Relaxed crystal structures

CaBeSi2Sb4 (I-4), relaxed in r2SCAN:
{"group": "I-4", "cell": {"a": 6.289, "c": 11.983}, "sites": [["Ca", "2a", 0, 0, 0], ["Be", "2c", 0, 0.5, 0.25], ["Si", "2b", 0, 0, 0.5], ["Si", "2d", 0, 0.5, 0.75], ["Sb", "8g", 0.2179, 0.2287, 0.3609]]}

MgBeSi2Sb4 (I-4), relaxed in r2SCAN:
{"group": "I-4", "cell": {"a": 6.052, "c": 11.947}, "sites": [["Mg", "2a", 0, 0, 0], ["Be", "2c", 0, 0.5, 0.25], ["Si", "2b", 0, 0, 0.5], ["Si", "2d", 0, 0.5, 0.75], ["Sb", "8g", 0.23, 0.2466, 0.3669]]}

CaBeSi2As4 (I-4), relaxed in r2SCAN:
{"group": "I-4", "cell": {"a": 5.864, "c": 10.642}, "sites": [["Ca", "2a", 0, 0, 0], ["Be", "2c", 0, 0.5, 0.25], ["Si", "2b", 0, 0, 0.5], ["Si", "2d", 0, 0.5, 0.75], ["As", "8g", 0.2177, 0.2203, 0.3599]]}

CaSiAs2 (I-42d), relaxed in r2SCAN:
{"group": "I-42d", "cell": {"a": 6.817, "c": 8.314}, "sites": [["Ca", "4a", 0, 0, 0], ["Si", "4b", 0, 0, 0.5], ["As", "8d", 0.322, 0.25, 0.125]]}
